Relaxed structures: P4mm BaTiO3(210) on P63/mmc LiO(10-10)

2 cells of BaTiO3(210) on 3 of LiO(10-10), with [001] along [1-21-3]; the film is strained by +2.9% and −4.8% in the plane and +1.4% along its normal. The learned potential PET-MAD placed the film on the substrate, for up to three pairs of terminations. DFT then relaxed up to 6 Å on each side of the interface, with the rest of the substrate held and the rest of the film rigid, and the same atoms of each slab alone.

The interface (22 Ba, 72 Li, 138 O and 22 Ti atoms), relaxed in r2SCAN+rVV10:
254
Lattice="3.1005 7.5624 0 -9.3014 0 0 0 0 50.4" pbc="T T F"
Li -4.641 5.667 6.808
Li -1.54 5.667 6.808
Li 1.56 5.667 6.808
O -6.191 4.896 7.529
O -3.091 4.896 7.529
O 0.01 4.896 7.529
O -6.191 6.44 7.523
O -3.09 6.44 7.523
O 0.01 6.44 7.523
Li -7.753 0.038 8.495
Li -4.652 0.038 8.495
Li -1.552 0.038 8.495
Li -7.757 3.739 8.501
Li -4.657 3.739 8.501
Li -1.556 3.739 8.501
O -6.2 1.125 9.245
O -3.1 1.125 9.245
O 0.001 1.125 9.245
O -6.201 2.65 9.243
O -3.101 2.65 9.243
O 0 2.65 9.243
Li -6.198 5.669 9.313
Li -3.098 5.669 9.313
Li 0.003 5.669 9.313
Li -7.75 1.89 10.142
Li -4.65 1.89 10.142
Li -1.549 1.89 10.142
O -4.648 4.907 10.186
O -1.548 4.907 10.186
O 1.553 4.907 10.186
O -4.649 6.433 10.183
O -1.548 6.433 10.183
O 1.552 6.433 10.183
Li -6.2 0.026 11.067
Li -3.1 0.026 11.067
Li 0.001 0.026 11.067
Li -6.204 3.757 11.072
Li -3.103 3.757 11.072
Li -0.003 3.757 11.072
O -7.751 1.121 11.956
O -4.651 1.121 11.956
O -1.55 1.121 11.956
O -7.751 2.66 11.956
O -4.651 2.66 11.956
O -1.55 2.66 11.956
Li -4.651 5.672 11.956
Li -1.55 5.672 11.956
Li 1.55 5.672 11.956
Li -6.201 1.891 12.851
Li -3.1 1.891 12.851
Li 0 1.891 12.851
O -6.201 4.902 12.851
O -3.1 4.902 12.851
O 0 4.902 12.851
O -6.201 6.441 12.851
O -3.1 6.441 12.851
O 0 6.441 12.851
Li -7.751 0 13.746
Li -4.651 0 13.746
Li -1.55 0 13.746
Li -4.651 3.781 13.746
Li -1.55 3.781 13.746
Li 1.55 3.781 13.746
O -6.201 1.121 14.641
O -3.1 1.121 14.641
O 0 1.121 14.641
O -6.201 2.66 14.641
O -3.1 2.66 14.641
O 0 2.66 14.641
Li -6.201 5.672 14.641
Li -3.1 5.672 14.641
Li 0 5.672 14.641
Li -7.751 1.891 15.536
Li -4.651 1.891 15.536
Li -1.55 1.891 15.536
O -4.651 4.902 15.536
O -1.55 4.902 15.536
O 1.55 4.902 15.536
O -4.651 6.441 15.536
O -1.55 6.441 15.536
O 1.55 6.441 15.536
Li -6.201 0 16.431
Li -3.1 0 16.431
Li 0 0 16.431
Li -6.201 3.781 16.431
Li -3.1 3.781 16.431
Li 0 3.781 16.431
O -7.751 1.121 17.326
O -4.651 1.121 17.326
O -1.55 1.121 17.326
O -7.751 2.66 17.326
O -4.651 2.66 17.326
O -1.55 2.66 17.326
Li -4.651 5.672 17.326
Li -1.55 5.672 17.326
Li 1.55 5.672 17.326
Li -6.207 1.895 18.229
Li -3.106 1.88 18.212
Li 0.009 1.881 18.221
O -6.199 4.915 18.197
O -3.092 4.904 18.205
O -0.003 4.901 18.224
O -6.211 6.439 18.19
O -3.083 6.431 18.201
O -0.004 6.423 18.243
Li -4.655 3.761 19.131
Li -1.532 3.761 19.128
Li 1.55 3.792 19.102
Li -1.573 7.548 19.149
Li 1.552 7.539 19.121
Li -7.73 0.03 19.15
O -3.134 1.101 19.988
O 0.056 1.137 20.027
O -6.279 1.173 20.04
O -3.13 2.62 20.001
O -6.232 2.693 19.997
O 0.017 2.656 19.996
Li -3.053 5.621 19.976
Li -6.173 5.68 19.968
Li -0.025 5.606 20.051
Li -1.52 1.862 20.844
O 1.583 4.993 20.844
O -4.621 6.361 20.766
Li -4.731 1.84 20.928
O -4.614 4.874 20.886
O 1.587 6.462 20.89
Li -7.777 2.115 21.005
O -1.542 4.85 20.959
O -1.567 6.362 20.981
Li -3.08 3.716 21.718
Li 0.01 7.48 21.68
Li -6.154 3.923 21.779
Li -6.102 7.418 21.874
Li -3.197 6.958 21.974
Li -0.071 3.832 22.095
O -1.526 1.05 22.533
O -1.581 2.552 22.628
O -4.79 1.073 22.663
O -4.708 2.587 22.729
O -7.669 3.112 22.773
Li -6.672 1.413 23.199
Li -3.15 1.684 23.343
O -4.538 7.373 23.307
Li -0.972 1.686 24.296
O -5.809 5.009 24.445
Ti -7.051 3.548 24.458
Ti -5.295 6.767 24.827
O -6.706 1.891 24.945
O -1.396 5.121 24.952
O -2.766 1.396 25.066
O -0.328 0.341 25.549
Ba -4.994 0.058 25.595
Ba -3.577 3.802 25.688
O 1.129 4.101 25.727
O -4.251 6.522 26.298
Ti -0.549 4.677 26.426
Ti -2.009 0.831 26.621
O -1.149 2.936 26.672
O 0.43 6.701 26.694
O -5.722 3.007 26.943
Ba -8.096 1.747 27.403
O -3.407 1.694 27.64
Ba -6.606 5.419 27.591
O -1.886 5.567 27.587
O -5.78 0.592 28.406
Ti -5.038 2.306 28.445
O -1.041 0.547 28.486
O -4.144 4.469 28.49
Ti -3.409 6.116 28.53
O 0.502 4.332 28.551
Ba -1.849 3.142 29.309
Ba -0.311 6.93 29.331
O -4.936 7.019 29.323
O -6.459 3.23 29.468
Ti -0.358 0.062 30.22
Ti 1.192 3.844 30.22
O -4.165 2.08 30.295
O 0.516 2.149 30.269
O -2.615 5.861 30.295
O 2.067 5.93 30.269
Ba -6.524 0.874 31.151
O -1.816 0.968 31.174
Ba -4.974 4.655 31.151
O -0.266 4.749 31.174
Ti -3.459 1.575 32.024
Ti -1.908 5.356 32.024
O -7.265 3.593 32.099
O -2.584 3.661 32.073
O -5.715 7.374 32.099
O -1.034 7.442 32.073
Ba -0.323 2.386 32.955
O -4.917 2.48 32.978
Ba 1.227 6.168 32.955
O -3.366 6.262 32.978
Ti -6.559 3.087 33.828
Ti -5.009 6.869 33.828
O -2.615 1.324 33.902
O -7.235 1.392 33.877
O -1.064 5.105 33.902
O -5.684 5.174 33.877
Ba -4.974 0.118 34.759
O -0.266 0.212 34.782
Ba -3.424 3.899 34.759
O 1.284 3.993 34.782
Ti -1.908 0.819 35.632
Ti -0.358 4.6 35.632
O -5.715 2.836 35.706
O -1.034 2.905 35.681
O -4.165 6.617 35.706
O 0.516 6.686 35.681
Ba -8.074 1.63 36.563
O -3.366 1.724 36.586
Ba -6.524 5.411 36.563
O -1.816 5.505 36.586
Ti -5.009 2.331 37.436
Ti -3.459 6.112 37.436
O -5.684 0.636 37.485
O -1.064 0.568 37.51
O 0.486 4.349 37.51
O -4.134 4.417 37.485
Ba -1.873 3.143 38.367
O -6.467 3.237 38.39
Ba -0.323 6.924 38.367
O -4.917 7.018 38.39
Ti -0.363 0.052 39.233
Ti 1.187 3.833 39.233
O -4.169 2.096 39.271
O 0.51 2.142 39.281
O -2.619 5.877 39.271
O 2.06 5.923 39.281
Ba -6.457 0.889 40.118
Ba -4.907 4.67 40.118
O -1.788 0.96 40.168
O -0.238 4.741 40.168
O -7.246 3.568 41.033
O -5.696 7.349 41.033
Ti -3.336 1.564 41.092
O -2.559 3.611 41.082
Ti -1.786 5.345 41.092
O -1.009 7.393 41.082
O -4.859 2.344 42.13
O -3.308 6.125 42.13
Ba -0.257 2.36 42.218
Ba 1.293 6.141 42.218
Ti -6.515 3.29 42.691
Ti -4.965 7.071 42.691
O -2.61 1.362 42.809
O -1.06 5.144 42.809
O -7.086 1.108 42.869
O -5.536 4.889 42.869
Ba -4.812 0.116 43.56
Ba -3.262 3.897 43.56
O 1.459 3.627 43.751
O 3.01 7.409 43.751

The strained slab of P4mm BaTiO3(210) alone (22 Ba, 66 O and 22 Ti atoms), relaxed in r2SCAN+rVV10:
110
Lattice="3.1005 7.5624 0 -9.3014 0 0 0 0 33.6" pbc="T T F"
O -7.134 1.377 7.199
O -5.589 5.15 7.199
Ti -6.681 3.153 7.622
Ti -5.134 6.927 7.619
O -2.788 1.364 7.671
O -1.239 5.146 7.671
Ba -4.892 0.051 8.271
Ba -3.34 3.83 8.271
O -0.274 0.156 8.367
O 1.276 3.94 8.371
Ti -1.972 0.879 9.135
O -5.706 2.804 9.066
Ti -0.421 4.662 9.134
O -4.157 6.581 9.061
O -1.075 2.913 9.341
O 0.475 6.694 9.342
Ba -8.121 1.664 10.216
O -3.394 1.741 10.23
Ba -6.571 5.445 10.219
O -1.844 5.523 10.23
O -5.701 0.614 11.029
O -4.15 4.395 11.03
O -1.02 0.534 11.149
O 0.53 4.316 11.149
Ti -4.931 2.263 11.166
Ti -3.38 6.044 11.168
O -6.44 3.198 11.91
O -4.89 6.979 11.909
Ba -1.812 3.111 11.966
Ba -0.262 6.893 11.967
Ti -0.343 0.034 12.835
Ti 1.207 3.815 12.835
O -4.149 2.052 12.909
O 0.532 2.12 12.884
O -2.599 5.833 12.909
O 2.082 5.901 12.884
Ba -6.509 0.845 13.766
O -1.801 0.939 13.789
Ba -4.959 4.627 13.766
O -0.251 4.721 13.789
Ti -3.443 1.546 14.638
Ti -1.893 5.328 14.638
O -7.25 3.564 14.713
O -2.569 3.633 14.688
O -5.7 7.345 14.713
O -1.019 7.414 14.688
Ba -0.308 2.358 15.57
O -4.902 2.452 15.593
Ba 1.242 6.139 15.57
O -3.351 6.233 15.593
Ti -6.544 3.059 16.442
Ti -4.994 6.84 16.442
O -2.599 1.295 16.517
O -7.219 1.364 16.491
O -5.669 5.145 16.491
O -1.049 5.076 16.517
Ba -4.959 0.089 17.373
O -0.251 0.183 17.396
Ba -3.408 3.87 17.373
O 1.3 3.964 17.396
Ti -1.893 0.79 18.246
Ti -0.343 4.571 18.246
O -5.7 2.808 18.321
O -1.018 2.876 18.295
O -4.149 6.589 18.321
O 0.532 6.658 18.295
Ba -8.059 1.602 19.177
O -3.351 1.696 19.2
Ba -6.509 5.383 19.177
O -1.801 5.477 19.2
O -1.049 0.539 20.125
O -5.669 0.608 20.099
Ti -4.994 2.303 20.05
O 0.501 4.32 20.125
O -4.119 4.389 20.099
Ti -3.443 6.084 20.05
Ba -1.858 3.114 20.981
O -6.452 3.208 21.004
Ba -0.308 6.895 20.981
O -4.902 6.989 21.004
Ti -0.348 0.023 21.847
Ti 1.203 3.805 21.847
O -4.154 2.068 21.886
O 0.525 2.113 21.896
O -2.604 5.849 21.886
O 2.075 5.894 21.896
Ba -6.442 0.86 22.733
Ba -4.892 4.642 22.733
O -1.773 0.932 22.782
O -0.222 4.713 22.782
O -7.231 3.54 23.647
O -5.68 7.321 23.647
Ti -3.321 1.535 23.706
O -2.544 3.583 23.696
Ti -1.771 5.317 23.706
O -0.994 7.364 23.696
O -4.843 2.316 24.745
O -3.293 6.097 24.745
Ba -0.242 2.331 24.833
Ba 1.308 6.113 24.833
Ti -6.5 3.261 25.306
Ti -4.949 7.042 25.306
O -2.595 1.334 25.423
O -1.044 5.115 25.423
O -7.071 1.08 25.484
O -5.521 4.861 25.484
Ba -4.797 0.087 26.175
Ba -3.247 3.869 26.175
O 1.475 3.599 26.366
O 3.025 7.38 26.366

The interface (22 Ba, 72 Li, 138 O and 22 Ti atoms), relaxed in r2SCAN+rVV10:
254
Lattice="3.1005 7.5624 0 -9.3014 0 0 0 0 50.4" pbc="T T F"
Li -4.641 5.667 6.678
Li -1.54 5.667 6.678
Li 1.56 5.667 6.678
O -6.191 4.896 7.399
O -3.091 4.896 7.399
O 0.01 4.896 7.399
O -6.191 6.44 7.393
O -3.09 6.44 7.393
O 0.01 6.44 7.393
Li -7.753 0.038 8.365
Li -4.652 0.038 8.365
Li -1.552 0.038 8.365
Li -7.757 3.739 8.371
Li -4.657 3.739 8.371
Li -1.556 3.739 8.371
O -6.2 1.125 9.114
O -3.1 1.125 9.114
O 0.001 1.125 9.114
O -6.201 2.65 9.113
O -3.101 2.65 9.113
O 0 2.65 9.113
Li -6.198 5.669 9.183
Li -3.098 5.669 9.183
Li 0.003 5.669 9.183
Li -7.75 1.89 10.012
Li -4.65 1.89 10.012
Li -1.549 1.89 10.012
O -4.648 4.907 10.056
O -1.548 4.907 10.056
O 1.553 4.907 10.056
O -4.649 6.433 10.053
O -1.548 6.433 10.053
O 1.552 6.433 10.053
Li -6.2 0.026 10.937
Li -3.1 0.026 10.937
Li 0.001 0.026 10.937
Li -6.204 3.757 10.942
Li -3.103 3.757 10.942
Li -0.003 3.757 10.942
O -7.751 1.121 11.826
O -4.651 1.121 11.826
O -1.55 1.121 11.826
O -7.751 2.66 11.826
O -4.651 2.66 11.826
O -1.55 2.66 11.826
Li -4.651 5.672 11.826
Li -1.55 5.672 11.826
Li 1.55 5.672 11.826
Li -6.201 1.891 12.721
Li -3.1 1.891 12.721
Li 0 1.891 12.721
O -6.201 4.902 12.721
O -3.1 4.902 12.721
O 0 4.902 12.721
O -6.201 6.441 12.721
O -3.1 6.441 12.721
O 0 6.441 12.721
Li -7.751 0 13.616
Li -4.651 0 13.616
Li -1.55 0 13.616
Li -4.651 3.781 13.616
Li -1.55 3.781 13.616
Li 1.55 3.781 13.616
O -6.201 1.121 14.511
O -3.1 1.121 14.511
O 0 1.121 14.511
O -6.201 2.66 14.511
O -3.1 2.66 14.511
O 0 2.66 14.511
Li -6.201 5.672 14.511
Li -3.1 5.672 14.511
Li 0 5.672 14.511
Li -7.751 1.891 15.406
Li -4.651 1.891 15.406
Li -1.55 1.891 15.406
O -4.651 4.902 15.406
O -1.55 4.902 15.406
O 1.55 4.902 15.406
O -4.651 6.441 15.406
O -1.55 6.441 15.406
O 1.55 6.441 15.406
Li -6.201 0 16.301
Li -3.1 0 16.301
Li 0 0 16.301
Li -6.201 3.781 16.301
Li -3.1 3.781 16.301
Li 0 3.781 16.301
O -7.751 1.121 17.196
O -4.651 1.121 17.196
O -1.55 1.121 17.196
O -7.751 2.66 17.196
O -4.651 2.66 17.196
O -1.55 2.66 17.196
Li -4.651 5.672 17.196
Li -1.55 5.672 17.196
Li 1.55 5.672 17.196
Li -3.1 1.899 18.036
Li -6.196 1.894 18.135
Li -0.006 1.885 18.053
O -6.209 4.901 18.106
O -3.101 4.92 18.092
O 0.002 4.908 18.119
O -6.201 6.428 18.124
O -3.098 6.448 18.119
O 0.005 6.431 18.138
Li -1.584 0.004 18.981
Li -4.639 3.787 18.992
Li -1.547 3.774 19
Li 1.514 3.83 18.998
Li -4.647 7.528 19.009
Li -1.5 7.538 19.027
O -3.093 1.134 19.767
O -0.027 1.103 19.833
O -0.037 2.632 19.801
O -3.11 2.665 19.776
Li -3.075 5.609 19.904
Li -6.219 5.75 19.926
O -6.166 1.136 20.047
O -6.234 2.655 19.974
Li 0.01 5.724 20.01
Li -1.616 1.777 20.7
Li -7.916 1.893 20.722
Li -4.406 1.815 20.832
O -1.565 4.885 20.828
O -4.634 4.969 20.8
O 1.565 4.875 20.855
O -1.537 6.404 20.903
O -4.649 6.475 20.889
O 1.561 6.394 20.956
Li -6.134 4.031 21.455
Li -3.053 7.314 21.535
Li -0.067 0.078 21.622
Li -3.028 3.73 21.625
Li -0.11 3.714 21.57
Li -6.245 1.911 21.975
O -1.585 2.587 22.314
O -4.708 2.939 22.445
Li 0.198 7.116 22.373
O -7.777 1.051 22.587
O -1.48 1.098 22.588
O -7.87 2.578 22.568
O -4.679 1.44 22.749
Li -2.983 1.602 23.719
Li -0.226 2.191 23.664
O -0.124 7.166 24.407
Ba -6.125 2.87 24.736
Ba -4.626 6.724 24.71
O -1.403 3.062 24.886
O -2.261 5.659 25.494
O -8.366 1.677 25.631
O -3.752 2.011 25.587
O -6.793 5.552 25.662
Ti -1.366 7.269 25.671
Ti -2.817 3.588 25.801
O -6.024 0.688 26.278
Ba -1.402 0.573 26.359
Ba 0.215 4.381 26.39
O -4.482 4.541 26.364
Ti -7.651 1.304 27.288
Ti -6.055 5.081 27.29
O -0.553 7.011 27.304
O -6.769 3.326 27.355
O -5.207 7.119 27.358
O -2.15 3.356 27.486
Ba -4.489 2.081 28.28
O 0.211 2.175 28.263
Ba -2.932 5.897 28.31
O 1.78 5.974 28.301
O -2.087 1.067 29.142
O -6.737 0.98 29.18
Ti -1.358 2.739 29.231
O -5.18 4.762 29.188
O -0.516 4.846 29.164
Ti 0.218 6.508 29.226
O -1.295 7.444 30.028
Ba -7.524 3.562 30.064
O -2.84 3.656 30.082
Ba -5.977 7.352 30.07
Ti -6.036 0.488 30.923
Ti -4.486 4.27 30.923
O -0.541 2.506 30.998
O -5.161 2.574 30.972
O 1.009 6.287 30.998
O -3.611 6.356 30.972
Ba -2.9 1.3 31.854
O -7.494 1.394 31.877
Ba -1.35 5.081 31.854
O -5.944 5.175 31.877
Ti 0.165 2.001 32.727
Ti 1.715 5.782 32.727
O -5.192 0.237 32.801
O -0.51 0.306 32.776
O -3.641 4.018 32.801
O 1.04 4.087 32.776
Ba -6.001 2.812 33.658
O -1.293 2.906 33.681
Ba -4.45 6.593 33.658
O 0.257 6.687 33.681
Ti -2.935 3.513 34.531
Ti -1.385 7.295 34.531
O -8.292 1.75 34.605
O -3.611 1.818 34.58
O -6.742 5.531 34.605
O -2.061 5.599 34.58
Ba -1.35 0.543 35.462
O -5.944 0.638 35.485
Ba 0.2 4.325 35.462
O -4.393 4.419 35.485
Ti -7.586 1.245 36.335
Ti -6.036 5.026 36.335
O -6.711 3.331 36.384
O -2.091 3.262 36.409
O -0.541 7.043 36.409
O -5.161 7.112 36.384
Ba -4.45 2.056 37.266
O 0.257 2.15 37.289
Ba -2.9 5.837 37.266
O 1.807 5.931 37.289
Ti -1.385 2.757 38.139
Ti 0.165 6.538 38.139
O -6.742 0.994 38.213
O -2.061 1.062 38.188
O -5.192 4.775 38.213
O -0.51 4.843 38.188
Ba -7.586 3.599 39.116
O -2.869 3.702 39.098
Ba -6.036 7.38 39.116
O -1.319 7.483 39.098
Ti -6.06 0.526 39.89
O -0.583 2.54 39.894
Ti -4.51 4.307 39.89
O 0.967 6.321 39.894
O -5.138 2.586 40.042
O -3.588 6.367 40.042
Ba -2.803 1.266 40.808
O -7.448 1.394 40.838
Ba -1.252 5.047 40.808
O -5.898 5.175 40.838
O -0.484 0.261 41.718
O 1.066 4.043 41.718
Ti 0.297 1.921 41.923
Ti 1.847 5.702 41.923
O -5.17 0.282 42.03
O -3.62 4.063 42.03
O -1.286 2.9 42.661
O 0.264 6.681 42.661
Ba -6.024 2.901 42.784
Ba -4.473 6.682 42.784
O -8.12 1.625 43.401
Ti -2.701 3.491 43.442
O -6.57 5.407 43.401
Ti -1.151 7.273 43.442
O -3.643 1.944 43.879
O -2.093 5.725 43.879

The strained slab of P4mm BaTiO3(210) alone (22 Ba, 66 O and 22 Ti atoms), relaxed in r2SCAN+rVV10:
110
Lattice="3.1005 7.5624 0 -9.3014 0 0 0 0 33.6" pbc="T T F"
O -1.621 3.255 7.177
O -0.071 7.037 7.177
Ba -6.167 2.952 7.38
Ba -4.617 6.733 7.38
O -8.368 1.773 8.141
O -3.899 1.993 8.123
O -6.818 5.554 8.141
O -2.349 5.774 8.123
Ti -2.917 3.587 8.272
Ti -1.367 7.368 8.272
Ba -1.444 0.688 8.734
Ba 0.106 4.469 8.734
O -6.113 0.779 8.828
O -4.563 4.56 8.828
Ti -7.707 1.37 9.831
Ti -6.157 5.151 9.831
O -2.158 3.341 9.927
O -6.831 3.38 9.856
O -0.608 7.123 9.927
O -5.28 7.162 9.856
Ba -4.536 2.138 10.825
O 0.169 2.225 10.793
Ba -2.986 5.92 10.825
O 1.72 6.007 10.793
O -6.795 1.03 11.688
O -2.129 1.121 11.669
Ti -1.407 2.785 11.726
O -5.244 4.811 11.688
O -0.578 4.902 11.669
Ti 0.144 6.566 11.726
Ba -7.592 3.625 12.581
O -2.901 3.712 12.565
Ba -6.042 7.406 12.581
O -1.351 7.493 12.565
Ti -6.091 0.539 13.435
Ti -4.541 4.32 13.435
O -5.217 2.625 13.484
O -0.597 2.557 13.51
O 0.954 6.338 13.51
O -3.667 6.406 13.484
O -7.55 1.444 14.389
Ba -2.956 1.35 14.366
Ba -1.406 5.132 14.366
O -5.999 5.226 14.389
Ti 0.109 2.051 15.239
Ti 1.66 5.833 15.239
O -5.247 0.288 15.314
O -0.566 0.356 15.288
O -3.697 4.069 15.314
O 0.984 4.138 15.288
Ba -6.056 2.863 16.17
O -1.349 2.957 16.193
Ba -4.506 6.644 16.17
O 0.201 6.738 16.193
Ti -2.991 3.564 17.043
Ti -1.441 7.345 17.043
O -8.348 1.8 17.117
O -3.667 1.869 17.092
O -6.798 5.582 17.117
O -2.116 5.65 17.092
Ba -1.406 0.594 17.974
O -5.999 0.688 17.997
Ba 0.144 4.375 17.974
O -4.449 4.469 17.997
Ti -7.642 1.295 18.847
Ti -6.091 5.076 18.847
O -2.147 3.313 18.921
O -6.767 3.381 18.896
O -0.597 7.094 18.921
O -5.217 7.163 18.896
Ba -4.506 2.107 19.778
O 0.202 2.201 19.801
Ba -2.956 5.888 19.778
O 1.752 5.982 19.801
O -6.798 1.044 20.725
O -2.116 1.113 20.7
Ti -1.441 2.808 20.651
O -5.247 4.825 20.725
O -0.566 4.894 20.7
Ti 0.109 6.589 20.651
Ba -7.642 3.649 21.628
O -2.925 3.753 21.61
Ba -6.092 7.431 21.628
O -1.375 7.534 21.61
Ti -6.116 0.577 22.402
O -0.639 2.591 22.406
Ti -4.566 4.358 22.402
O 0.911 6.372 22.406
O -5.194 2.636 22.554
O -3.644 6.417 22.554
Ba -2.859 1.317 23.32
Ba -1.308 5.098 23.32
O -7.504 1.444 23.35
O -5.954 5.226 23.35
O -0.54 0.312 24.23
O 1.01 4.093 24.23
Ti 0.241 1.972 24.435
Ti 1.792 5.753 24.435
O -5.226 0.332 24.542
O -3.675 4.114 24.542
O -1.342 2.95 25.173
O 0.208 6.731 25.173
Ba -6.08 2.952 25.296
Ba -4.529 6.733 25.296
O -8.176 1.676 25.913
O -6.626 5.457 25.913
Ti -2.757 3.542 25.954
Ti -1.207 7.323 25.954
O -3.699 1.995 26.391
O -2.149 5.776 26.391
